Relaxed structures from a DFT study of Nb on Si's site in SiC (P63mc)

They can include metastable forms and reference structures, such as a clean host or a free molecule. Learned potentials proposed many of the starting structures, and made any amorphous part.

A periodic cell (C80NbSi79, net moment 1 μB), relaxed in HSE06:
160
Lattice="-6.1558 10.6622 0 7.6948 -2.6655 -10.0772 -12.3116 -5.3311 0" pbc="T T T"
Si -6.152 -5.309 -10.074
Si -3.099 -5.329 -10.076
Si 4.652 -2.611 -10.072
Si -9.211 -0.002 -10.075
Si -6.161 -0.019 -10.076
Si 4.612 2.659 -10.076
Si 0.067 5.335 -10.071
C -6.156 -5.324 -8.184
C -3.082 -5.33 -8.186
C -7.696 -2.667 -8.185
C -4.617 -2.663 -8.186
C -1.541 -2.666 -8.188
C 1.536 -2.664 -8.191
C 4.621 -2.656 -8.185
C -9.228 -0.001 -8.187
C -6.156 -0.004 -8.185
C -3.078 0.001 -8.188
C 0.001 0.001 -8.188
C 3.075 -0.001 -8.191
C -10.771 2.667 -8.188
C -7.696 2.664 -8.191
C -4.619 2.663 -8.191
C -1.538 2.664 -8.191
C 1.538 2.666 -8.189
C -6.16 5.33 -8.191
C 0.011 5.331 -8.184
C -3.062 5.341 -8.11
Si -4.619 -6.219 -7.557
Si -3.081 -3.552 -7.555
Si 0 -3.556 -7.561
Si -6.154 -3.549 -7.551
Si -7.694 -0.89 -7.555
Si -4.616 -0.89 -7.554
Si -1.538 -0.888 -7.56
Si 1.537 -0.888 -7.557
Si 4.616 -0.883 -7.556
Si -9.233 1.776 -7.558
Si -6.157 1.777 -7.559
Si -3.078 1.779 -7.561
Si 0 1.776 -7.557
Si 3.075 1.775 -7.56
Si -7.697 4.441 -7.56
Si -4.613 4.445 -7.56
Si 1.546 4.442 -7.553
Si 0.002 7.11 -7.555
Si -1.532 4.439 -7.546
Si -3.079 7.117 -7.546
C -7.699 -6.218 -5.666
C -9.239 -3.557 -5.668
C -6.153 -3.551 -5.652
C -3.08 -3.552 -5.655
C -10.769 -0.889 -5.659
C -7.695 -0.889 -5.663
C -4.615 -0.89 -5.654
C -1.538 -0.888 -5.665
C 1.537 -0.888 -5.662
C -12.311 1.778 -5.661
C -9.234 1.777 -5.663
C -6.156 1.78 -5.668
C -3.077 1.783 -5.667
C -0.001 1.776 -5.663
C -10.774 4.442 -5.664
C -7.693 4.441 -5.668
C -4.619 4.441 -5.661
C -1.526 4.44 -5.651
C -6.152 7.107 -5.667
C -3.076 7.12 -5.652
Si -6.162 -5.335 -5.047
Si -7.704 -2.668 -5.047
Si -4.616 -2.664 -5.018
Si -1.532 -2.666 -5.047
Si -12.307 0.001 -5.034
Si -9.232 0 -5.037
Si -6.157 0.006 -5.048
Si -3.075 0.008 -5.047
Si -0.001 0.001 -5.039
Si 3.075 -0.001 -5.04
Si -13.85 2.668 -5.036
Si -10.773 2.666 -5.039
Si -7.694 2.666 -5.043
Si -4.618 2.667 -5.041
Si -1.537 2.668 -5.037
Si 1.536 2.665 -5.04
Si -9.23 5.327 -5.048
Si -6.155 5.33 -5.041
Si -3.075 5.333 -5.047
Si -4.615 7.998 -5.037
C -9.238 -5.334 -3.151
C -10.781 -2.666 -3.152
C -7.716 -2.672 -3.168
C -6.159 0.014 -3.167
C -3.073 0.014 -3.162
C -7.694 2.666 -3.155
C -4.618 2.665 -3.151
C -12.327 5.318 -3.167
C -9.223 5.323 -3.167
C -6.156 5.332 -3.151
C -3.079 5.33 -3.153
C -7.68 7.994 -3.162
C -4.62 -2.666 -3.089
C -12.31 0.003 -3.146
C -9.235 0 -3.148
C -0.001 0 -3.148
C -13.852 2.661 -3.15
C -10.772 2.666 -3.149
C -1.54 2.67 -3.15
C -4.614 7.995 -3.15
Si -10.775 -4.442 -2.519
Si -7.7 -4.446 -2.524
Si -12.315 -1.773 -2.518
Si -9.247 -1.778 -2.52
Si -6.207 -1.753 -2.544
Si -3.034 -1.751 -2.538
Si -13.854 0.885 -2.519
Si -10.773 0.89 -2.516
Si -7.698 0.894 -2.52
Si -4.618 0.888 -2.524
Si -1.534 0.899 -2.517
Si -12.317 3.544 -2.519
Si -9.23 3.55 -2.521
Si -15.387 3.551 -2.519
Si -6.156 3.554 -2.521
Si -3.08 3.555 -2.52
Si -10.777 6.164 -2.544
Si -7.695 6.22 -2.524
Si -4.615 6.218 -2.52
Si -6.145 8.886 -2.517
C -6.332 -1.701 -0.69
C -10.793 6.032 -0.69
C -9.036 8.998 -0.673
C -10.772 -4.439 -0.624
C -12.319 -1.764 -0.623
C -9.277 -1.777 -0.626
C -13.859 0.876 -0.623
C -10.776 0.89 -0.623
C -7.708 0.906 -0.626
C -4.618 0.883 -0.627
C -1.514 0.928 -0.622
C -12.33 3.518 -0.625
C -9.224 3.536 -0.626
C -15.378 3.55 -0.624
C -6.157 3.554 -0.626
C -3.084 3.552 -0.624
C -13.857 6.216 -0.628
C -7.698 6.223 -0.627
C -4.616 6.218 -0.624
C -6.109 8.888 -0.623
Nb -10.735 8.022 -0.152
Si -12.303 -5.326 0
Si -7.751 -2.664 0
Si -12.313 0.005 0
Si -9.241 0 -0.002
Si -6.182 0.02 -0.001
Si -10.774 2.662 -0.001
Si -7.695 2.666 0.001
Si -4.621 2.665 -0.002
Si -15.393 5.327 -0.003
Si -12.336 5.283 0
Si -9.228 5.301 -0.001
Si -6.155 5.33 -0.002

A periodic cell (C80NbSi79, charge +1), relaxed in HSE06:
160
Lattice="-6.1558 10.6622 0 7.6948 -2.6655 -10.0772 -12.3116 -5.3311 0" pbc="T T T"
Si -4.614 -7.995 -10.075
Si -6.123 -5.371 -10.072
Si -4.56 -2.672 -10.071
Si -1.523 -2.669 -10.076
Si 1.533 -2.681 -10.076
Si -9.253 0.047 -10.072
Si 3.044 -0.045 -10.073
Si -6.133 0.051 -10.072
Si -4.614 2.682 -10.075
Si -1.555 2.666 -10.076
Si 1.483 2.657 -10.073
C -6.152 -5.335 -8.188
C -3.077 -5.331 -8.189
C -4.61 -2.665 -8.188
C -1.535 -2.666 -8.188
C 1.539 -2.67 -8.187
C 4.617 -2.666 -8.188
C -9.235 0.004 -8.189
C -6.152 0.005 -8.188
C -3.077 0 -8.189
C -0.001 -0.001 -8.19
C 3.075 -0.005 -8.19
C -10.772 2.666 -8.188
C -7.695 2.666 -8.189
C -4.617 2.669 -8.186
C -1.543 2.666 -8.187
C 1.533 2.665 -8.19
C -6.155 5.33 -8.187
C -3.078 5.332 -8.187
C -0.001 5.331 -8.188
C -7.694 -2.666 -8.11
Si -4.61 -6.224 -7.552
Si -3.068 -3.556 -7.553
Si 0 -3.557 -7.556
Si -4.612 -0.886 -7.554
Si -1.539 -0.89 -7.557
Si 1.532 -0.895 -7.556
Si 4.617 -0.892 -7.557
Si -9.234 1.784 -7.553
Si -6.155 1.786 -7.555
Si -3.08 1.777 -7.557
Si -0.009 1.774 -7.557
Si -7.694 4.442 -7.558
Si -4.615 4.445 -7.555
Si -1.542 4.443 -7.557
Si 1.535 4.444 -7.557
Si -3.078 7.106 -7.557
Si 0.001 7.108 -7.558
Si -6.129 -3.568 -7.538
Si -7.694 -0.859 -7.539
Si 3.052 1.762 -7.54
C -7.694 -6.216 -5.666
C -9.239 -3.557 -5.656
C -6.149 -3.556 -5.654
C -3.076 -3.555 -5.661
C -10.769 -0.891 -5.666
C -7.694 -0.883 -5.655
C -4.617 -0.889 -5.662
C -1.539 -0.889 -5.663
C 1.538 -0.888 -5.666
C -12.31 1.777 -5.665
C -9.235 1.777 -5.661
C -6.158 1.777 -5.664
C -3.079 1.776 -5.664
C 0.001 1.776 -5.666
C -10.772 4.442 -5.661
C -7.698 4.441 -5.665
C -4.616 4.444 -5.657
C -1.539 4.443 -5.658
C -6.156 7.107 -5.663
C -3.077 7.108 -5.658
Si -6.154 -5.333 -5.036
Si -7.694 -2.666 -5.04
Si -4.611 -2.664 -5.034
Si -1.538 -2.665 -5.039
Si -9.235 0.002 -5.036
Si -6.153 0.002 -5.036
Si -3.077 -0.001 -5.04
Si -0.001 -0.001 -5.042
Si 3.076 -0.003 -5.037
Si -10.772 2.666 -5.038
Si -7.696 2.665 -5.039
Si -4.62 2.662 -5.048
Si -1.537 2.662 -5.049
Si 1.536 2.666 -5.037
Si -9.234 5.331 -5.039
Si -6.162 5.33 -5.048
Si -3.077 5.331 -5.037
Si 0.005 5.33 -5.049
Si -4.619 8 -5.048
Si -1.536 8.002 -5.049
C -9.234 -5.331 -3.15
C -10.771 -2.666 -3.15
C -7.695 -2.667 -3.153
C -12.299 -0.003 -3.16
C -6.156 -0.003 -3.15
C 0.002 0.001 -3.153
C -13.847 2.677 -3.16
C -7.696 2.664 -3.15
C -4.625 2.657 -3.159
C -1.53 2.659 -3.16
C -12.312 5.334 -3.15
C -9.238 5.331 -3.151
C -6.168 5.327 -3.159
C -4.619 8.007 -3.16
C -4.616 -2.664 -3.148
C -9.231 -0.001 -3.15
C -3.077 -0.001 -3.15
C -10.772 2.666 -3.149
C -3.077 5.331 -3.113
C -7.695 7.997 -3.149
Si -13.815 0.909 -2.559
Si -3.078 3.515 -2.559
Si -4.651 6.238 -2.559
Si -10.773 -4.443 -2.521
Si -7.695 -4.441 -2.52
Si -12.307 -1.779 -2.525
Si -9.231 -1.778 -2.52
Si -6.157 -1.78 -2.519
Si -3.079 -1.777 -2.518
Si -10.762 0.89 -2.521
Si -7.692 0.887 -2.52
Si -4.62 0.879 -2.521
Si -1.536 0.882 -2.523
Si -15.389 3.558 -2.525
Si -12.305 3.562 -2.521
Si -9.234 3.555 -2.52
Si -6.161 3.551 -2.526
Si -10.774 6.222 -2.519
Si -7.705 6.221 -2.522
Si -6.161 8.89 -2.523
C -13.723 0.962 -0.67
C -3.079 3.411 -0.67
C -4.742 6.289 -0.67
C -10.773 -4.442 -0.625
C -12.308 -1.778 -0.627
C -9.231 -1.778 -0.625
C -6.159 -1.784 -0.625
C -10.745 0.891 -0.625
C -7.688 0.886 -0.625
C -4.627 0.864 -0.626
C -1.532 0.871 -0.626
C -15.389 3.556 -0.627
C -12.296 3.577 -0.625
C -9.233 3.556 -0.625
C -6.159 3.552 -0.628
C -13.852 6.22 -0.625
C -10.776 6.226 -0.625
C -7.722 6.221 -0.626
C -9.236 8.885 -0.624
C -6.168 8.9 -0.626
Nb -3.076 5.332 -0.068
Si -10.763 -2.668 0
Si -7.695 -2.668 0.001
Si -3.078 -0.007 0.001
Si -10.766 2.669 0.001
Si -7.702 2.66 -0.001
Si -15.389 5.339 0
Si -10.774 7.998 0
Si -7.703 7.999 0.001

A periodic cell (C80NbSi79, charge -1, net moment 2 μB), relaxed in HSE06:
160
Lattice="-6.1558 10.6622 0 7.6948 -2.6655 -10.0772 -12.3116 -5.3311 0" pbc="T T T"
Si -3.076 -0.001 -10.075
Si -4.617 2.668 -10.075
Si -3.079 -5.331 -10.032
C -6.178 -5.325 -8.208
C -7.696 -2.666 -8.188
C -4.633 -2.655 -8.208
C -1.523 -2.65 -8.207
C 1.54 -2.663 -8.187
C 4.617 -2.665 -8.186
C -9.233 0.001 -8.189
C -6.159 -0.002 -8.194
C -3.081 -0.001 -8.184
C 0.003 0.006 -8.19
C 3.071 0.003 -8.192
C -10.779 2.645 -8.207
C -7.692 2.647 -8.208
C -4.618 2.665 -8.184
C -1.539 2.664 -8.193
C 1.542 2.667 -8.188
C -6.135 5.338 -8.207
C -3.07 5.333 -8.189
C 0.001 5.326 -8.191
C -3.079 -5.331 -8.104
Si -4.678 -6.254 -7.56
Si -6.153 -3.557 -7.558
Si -0.003 -3.555 -7.559
Si -3.078 -3.487 -7.561
Si -7.695 -0.889 -7.558
Si -4.624 -0.885 -7.554
Si -1.533 -0.879 -7.554
Si 1.534 -0.886 -7.557
Si 4.605 -0.886 -7.555
Si -9.234 1.782 -7.558
Si -6.156 1.77 -7.555
Si -3.077 1.777 -7.557
Si 0.002 1.782 -7.559
Si 3.077 1.778 -7.557
Si -7.637 4.41 -7.561
Si -4.606 4.445 -7.555
Si -1.535 4.438 -7.559
Si 1.541 4.444 -7.558
Si -3.078 7.108 -7.557
Si -0.004 7.097 -7.554
C -7.751 -6.219 -5.662
C -9.236 -3.553 -5.66
C -6.154 -3.558 -5.661
C -3.075 -3.292 -5.736
C -10.766 -0.886 -5.661
C -7.697 -0.89 -5.661
C -4.638 -0.859 -5.663
C 1.523 -0.886 -5.661
C -1.515 -0.842 -5.661
C -12.339 1.729 -5.661
C -6.139 1.745 -5.663
C -9.235 1.783 -5.661
C -3.073 1.777 -5.662
C 0.011 1.793 -5.662
C -11.009 4.307 -5.736
C -7.466 4.316 -5.736
C -4.565 4.443 -5.664
C -1.529 4.428 -5.663
C -6.16 7.107 -5.664
C -3.082 7.106 -5.663
Nb -9.237 5.329 -5.318
Si -6.209 -5.349 -5.034
Si -10.767 -2.657 -5.037
Si -7.694 -2.667 -5.037
Si -4.624 -2.623 -5.034
Si -1.528 -2.614 -5.036
Si -9.231 0.004 -5.037
Si -6.157 0 -5.036
Si -3.08 0.003 -5.043
Si 0.006 0.023 -5.036
Si 3.052 0.001 -5.035
Si -10.815 2.63 -5.034
Si -7.66 2.639 -5.035
Si -4.613 2.664 -5.045
Si -1.537 2.662 -5.039
Si -6.106 5.317 -5.036
Si -3.055 5.329 -5.041
Si -0.004 5.309 -5.036
Si -4.622 7.996 -5.042
Si -1.546 7.994 -5.043
C -3.079 0 -3.152
C -13.851 2.666 -3.153
C -4.617 2.665 -3.153
C -3.073 5.332 -3.152
C -4.617 7.997 -3.153
C -9.242 -5.328 -3.144
C -10.771 -2.663 -3.146
C -7.697 -2.664 -3.145
C -4.62 -2.661 -3.146
C -12.311 -0.008 -3.144
C -9.233 -0.001 -3.145
C -6.158 -0.001 -3.147
C 0.003 0.006 -3.144
C -10.778 2.658 -3.146
C -7.692 2.662 -3.147
C -1.538 2.665 -3.146
C -12.321 5.33 -3.146
C -9.235 5.331 -3.094
C -6.147 5.332 -3.148
C -7.691 8.004 -3.148
Si -10.774 -4.436 -2.507
Si -7.695 -4.444 -2.516
Si -12.309 -1.781 -2.509
Si -9.236 -1.777 -2.51
Si -6.153 -1.777 -2.517
Si -3.078 -1.78 -2.521
Si -13.85 0.889 -2.522
Si -10.773 0.889 -2.515
Si -7.693 0.892 -2.517
Si -4.618 0.888 -2.521
Si -1.542 0.887 -2.519
Si -15.391 3.553 -2.524
Si -12.311 3.555 -2.52
Si -9.236 3.572 -2.529
Si -6.159 3.557 -2.523
Si -3.08 3.556 -2.524
Si -10.759 6.21 -2.528
Si -7.71 6.211 -2.531
Si -4.616 6.219 -2.519
Si -6.156 8.885 -2.52
C -10.774 -4.436 -0.608
C -12.309 -1.782 -0.61
C -9.238 -1.779 -0.609
C -6.153 -1.773 -0.626
C -13.853 0.89 -0.631
C -10.774 0.886 -0.623
C -7.69 0.89 -0.626
C -4.616 0.89 -0.624
C -1.541 0.887 -0.626
C -9.236 3.543 -0.618
C -15.39 3.551 -0.632
C -12.312 3.554 -0.622
C -6.157 3.557 -0.626
C -3.083 3.557 -0.632
C -13.853 6.22 -0.623
C -10.783 6.224 -0.617
C -7.686 6.223 -0.621
C -4.614 6.221 -0.624
C -9.232 8.885 -0.624
C -6.153 8.883 -0.629
Si -7.687 -2.662 -0.005
Si -12.318 0.004 -0.005
Si -9.228 0.006 -0.004
Si -6.155 0.001 0
Si -3.078 -0.002 0.001
Si -13.851 2.666 -0.003
Si -7.697 2.668 -0.002
Si -4.621 2.668 -0.003
Si -1.549 2.667 -0.006
Si -15.389 5.325 -0.006
Si -9.234 5.33 -0.014
Si -6.157 5.335 -0.002
Si -3.078 5.332 -0.001
Si -10.772 7.995 -0.001
Si -7.692 7.992 -0.003
Si -4.616 7.997 -0.001
Si -6.158 10.655 -0.005

A periodic cell (C80NbSi79, charge +1), relaxed in HSE06:
160
Lattice="-6.1558 10.6622 0 7.6948 -2.6655 -10.0772 -12.3116 -5.3311 0" pbc="T T T"
Si -0.055 -5.339 -10.075
Si 1.521 -2.618 -10.073
Si 4.64 -2.614 -10.073
Si -4.65 2.621 -10.074
Si -1.506 2.626 -10.073
Si 0.057 5.325 -10.073
C -6.155 -5.327 -8.188
C -3.081 -5.33 -8.189
C -7.694 -2.666 -8.188
C -4.616 -2.664 -8.189
C -1.539 -2.665 -8.19
C 1.538 -2.661 -8.19
C 4.621 -2.66 -8.19
C -9.229 0 -8.19
C -6.155 -0.004 -8.188
C -3.077 0 -8.19
C 0.002 0.001 -8.189
C 3.078 0.001 -8.191
C -10.771 2.666 -8.191
C -7.695 2.665 -8.192
C -4.619 2.661 -8.191
C -1.535 2.663 -8.19
C 1.541 2.666 -8.19
C -6.161 5.331 -8.191
C 0.007 5.332 -8.189
C -3.077 5.331 -8.112
Si -4.618 -6.219 -7.559
Si -6.154 -3.551 -7.557
Si -3.08 -3.553 -7.559
Si -0.003 -3.552 -7.559
Si -7.694 -0.891 -7.558
Si -4.616 -0.89 -7.558
Si -1.537 -0.888 -7.56
Si 1.539 -0.881 -7.554
Si 4.619 -0.879 -7.557
Si -9.233 1.776 -7.558
Si -6.162 1.771 -7.558
Si -3.077 1.774 -7.559
Si 0.007 1.773 -7.554
Si 3.079 1.777 -7.559
Si -7.703 4.44 -7.558
Si 1.549 4.441 -7.554
Si 0.006 7.111 -7.556
Si -4.642 4.428 -7.541
Si -1.512 4.429 -7.54
Si -3.076 7.138 -7.54
C -7.697 -6.219 -5.666
C -9.236 -3.556 -5.667
C -6.154 -3.552 -5.658
C -3.078 -3.553 -5.66
C -10.77 -0.889 -5.663
C -7.695 -0.889 -5.664
C -4.615 -0.889 -5.66
C -1.537 -0.888 -5.666
C 1.539 -0.888 -5.663
C -12.311 1.777 -5.664
C -9.233 1.777 -5.664
C -6.156 1.778 -5.667
C -3.077 1.782 -5.668
C 0.001 1.777 -5.663
C -10.773 4.442 -5.665
C -7.693 4.442 -5.667
C -4.621 4.44 -5.657
C -1.532 4.441 -5.656
C -6.152 7.106 -5.668
C -3.077 7.114 -5.657
Si -1.533 -2.666 -5.05
Si -3.075 0.005 -5.05
Si -9.231 5.328 -5.05
Si -6.158 -5.334 -5.049
Si -7.7 -2.667 -5.049
Si -4.616 -2.665 -5.039
Si -12.305 0.002 -5.036
Si -9.232 0.001 -5.04
Si -6.157 0.004 -5.05
Si 0.001 0.001 -5.04
Si 3.077 0 -5.041
Si -13.847 2.668 -5.038
Si -10.771 2.665 -5.041
Si -7.695 2.665 -5.043
Si -4.618 2.663 -5.039
Si -1.536 2.664 -5.037
Si 1.539 2.666 -5.04
Si -6.158 5.332 -5.039
Si -3.077 5.331 -5.042
Si -4.617 8 -5.037
C -9.235 -5.332 -3.152
C -10.776 -2.666 -3.152
C -7.706 -2.669 -3.161
C -9.234 0.001 -3.15
C -6.157 0.011 -3.161
C -3.074 0.012 -3.162
C 0.001 0.001 -3.15
C -13.85 2.663 -3.152
C -10.771 2.665 -3.151
C -7.693 2.667 -3.155
C -4.616 2.666 -3.152
C -1.538 2.669 -3.152
C -12.32 5.323 -3.161
C -9.225 5.325 -3.162
C -6.154 5.331 -3.152
C -3.078 5.331 -3.154
C -7.682 7.994 -3.162
C -4.613 7.996 -3.152
C -4.615 -2.665 -3.115
C -12.31 0.002 -3.15
Si -6.189 -1.758 -2.56
Si -3.042 -1.756 -2.56
Si -10.772 6.181 -2.56
Si -10.772 -4.441 -2.521
Si -7.699 -4.445 -2.527
Si -12.312 -1.774 -2.521
Si -9.244 -1.776 -2.523
Si -13.851 0.886 -2.521
Si -10.773 0.889 -2.52
Si -7.699 0.894 -2.524
Si -4.616 0.893 -2.527
Si -1.532 0.897 -2.522
Si -12.314 3.545 -2.523
Si -9.23 3.548 -2.524
Si -15.387 3.553 -2.521
Si -6.155 3.554 -2.522
Si -3.077 3.556 -2.521
Si -7.69 6.218 -2.527
Si -4.614 6.219 -2.521
Si -6.145 8.887 -2.523
C -6.28 -1.707 -0.671
C -10.773 6.077 -0.671
C -9.105 8.959 -0.671
C -10.771 -4.44 -0.626
C -12.315 -1.77 -0.626
C -9.26 -1.775 -0.627
C -13.854 0.882 -0.626
C -10.774 0.889 -0.626
C -7.706 0.903 -0.628
C -4.616 0.891 -0.629
C -1.523 0.912 -0.626
C -12.321 3.53 -0.627
C -9.226 3.537 -0.628
C -15.382 3.552 -0.626
C -6.155 3.555 -0.627
C -3.079 3.555 -0.627
C -13.853 6.218 -0.63
C -7.691 6.22 -0.629
C -4.613 6.219 -0.626
C -6.127 8.888 -0.627
Nb -10.771 7.998 -0.07
Si -12.304 -5.327 -0.001
Si -10.789 -2.665 0
Si -13.847 -2.649 0
Si -12.312 0.002 -0.002
Si -9.241 0.003 -0.001
Si -16.912 2.663 0
Si -13.856 2.651 0
Si -10.772 2.659 -0.001
Si -7.691 2.668 0.001
Si -4.615 2.674 -0.002
Si -15.396 5.326 -0.002
Si -6.146 5.329 -0.002
Si -3.077 5.329 -0.001

A periodic cell (C80NbSi79, net moment 1 μB), relaxed in HSE06:
160
Lattice="-6.1558 10.6622 0 7.6948 -2.6655 -10.0772 -12.3116 -5.3311 0" pbc="T T T"
Si -3.078 -5.332 -10.056
Si -3.079 -0.005 -10.074
Si -4.621 2.666 -10.074
C -6.171 -5.329 -8.201
C -7.695 -2.666 -8.191
C -4.628 -2.658 -8.206
C -1.523 -2.651 -8.208
C 1.543 -2.662 -8.192
C 4.617 -2.666 -8.189
C -9.233 0 -8.191
C -6.158 -0.001 -8.194
C -3.08 -0.002 -8.186
C 0.005 0.005 -8.191
C 3.074 0.002 -8.193
C -10.777 2.651 -8.2
C -7.693 2.651 -8.205
C -4.618 2.664 -8.185
C -1.538 2.663 -8.193
C 1.541 2.667 -8.191
C -6.135 5.338 -8.208
C -3.07 5.333 -8.19
C 0.001 5.326 -8.192
C -3.075 -5.33 -8.127
Si -4.66 -6.245 -7.577
Si -6.156 -3.555 -7.563
Si 0.005 -3.551 -7.564
Si -3.073 -3.498 -7.583
Si -7.695 -0.889 -7.56
Si -4.621 -0.885 -7.559
Si -1.532 -0.878 -7.559
Si 1.538 -0.886 -7.559
Si 4.605 -0.889 -7.559
Si -9.233 1.777 -7.563
Si -6.153 1.771 -7.559
Si -3.076 1.776 -7.559
Si 0.003 1.781 -7.56
Si 3.077 1.778 -7.559
Si -7.643 4.418 -7.583
Si -4.604 4.444 -7.56
Si -1.535 4.438 -7.56
Si 1.541 4.442 -7.56
Si -3.077 7.108 -7.559
Si -0.006 7.097 -7.558
C -7.743 -6.222 -5.663
C -9.234 -3.553 -5.663
C -6.153 -3.557 -5.665
C -3.056 -3.366 -5.73
C -10.767 -0.887 -5.663
C -7.694 -0.889 -5.664
C -4.627 -0.871 -5.666
C -1.519 -0.851 -5.665
C 1.528 -0.885 -5.664
C -12.337 1.737 -5.663
C -9.233 1.782 -5.665
C -6.143 1.759 -5.666
C -3.074 1.776 -5.665
C 0.009 1.789 -5.664
C -10.97 4.329 -5.712
C -7.518 4.367 -5.73
C -4.574 4.443 -5.667
C -1.532 4.43 -5.665
C -6.15 7.112 -5.668
C -3.079 7.106 -5.665
Nb -9.271 5.307 -5.192
Si -6.222 -5.335 -5.034
Si -10.768 -2.66 -5.039
Si -7.696 -2.664 -5.039
Si -4.622 -2.635 -5.04
Si -1.514 -2.617 -5.039
Si -9.23 -0.001 -5.039
Si -6.155 -0.001 -5.039
Si -3.077 0.004 -5.043
Si 0.007 0.019 -5.038
Si 3.054 0.002 -5.037
Si -10.809 2.61 -5.034
Si -7.669 2.645 -5.04
Si -4.61 2.665 -5.044
Si -1.537 2.661 -5.04
Si -6.1 5.33 -5.039
Si -3.057 5.329 -5.042
Si -0.004 5.308 -5.037
Si -4.614 8 -5.043
Si -1.548 7.991 -5.041
C -4.616 -2.664 -3.153
C -6.155 0 -3.152
C -3.078 -0.001 -3.154
C -13.851 2.665 -3.153
C -7.692 2.665 -3.153
C -4.616 2.666 -3.155
C -6.151 5.332 -3.152
C -3.074 5.331 -3.153
C -7.692 7.999 -3.152
C -4.616 7.997 -3.154
C -9.241 -5.329 -3.147
C -10.771 -2.665 -3.148
C -7.695 -2.665 -3.148
C -12.312 -0.008 -3.147
C -9.232 -0.001 -3.148
C 0.002 0.004 -3.148
C -10.777 2.655 -3.147
C -1.538 2.664 -3.149
C -12.322 5.331 -3.147
C -9.25 5.321 -3.072
Si -10.775 -4.438 -2.513
Si -7.701 -4.442 -2.516
Si -12.31 -1.782 -2.514
Si -9.235 -1.778 -2.515
Si -6.154 -1.775 -2.522
Si -3.077 -1.777 -2.522
Si -13.85 0.887 -2.522
Si -10.775 0.883 -2.516
Si -7.691 0.889 -2.522
Si -4.616 0.889 -2.523
Si -1.541 0.887 -2.521
Si -9.233 3.545 -2.508
Si -15.391 3.553 -2.523
Si -12.314 3.552 -2.518
Si -6.154 3.555 -2.523
Si -3.078 3.555 -2.524
Si -10.78 6.223 -2.508
Si -7.698 6.217 -2.522
Si -4.614 6.22 -2.52
Si -6.153 8.886 -2.521
C -10.775 -4.439 -0.614
C -12.311 -1.782 -0.615
C -9.236 -1.778 -0.616
C -6.151 -1.773 -0.631
C -13.853 0.889 -0.631
C -10.774 0.885 -0.625
C -7.689 0.89 -0.631
C -4.615 0.89 -0.628
C -1.541 0.887 -0.627
C -9.236 3.54 -0.613
C -15.39 3.551 -0.631
C -12.312 3.554 -0.623
C -6.157 3.555 -0.628
C -3.081 3.556 -0.63
C -13.854 6.22 -0.624
C -10.785 6.223 -0.612
C -7.692 6.22 -0.624
C -4.616 6.22 -0.626
C -9.232 8.884 -0.627
C -6.154 8.882 -0.629
Si -7.686 -2.663 -0.01
Si -12.317 0.002 -0.009
Si -9.227 0.006 -0.01
Si -6.153 0.002 -0.004
Si -3.078 -0.002 -0.003
Si -0.003 -0.006 -0.008
Si -13.851 2.665 -0.005
Si -7.693 2.665 0
Si -4.619 2.667 -0.005
Si -1.547 2.665 -0.008
Si -15.39 5.325 -0.009
Si -9.237 5.328 -0.009
Si -6.155 5.332 -0.003
Si -3.079 5.331 -0.004
Si -10.772 7.998 0
Si -7.694 7.994 -0.004
Si -4.616 7.995 -0.003
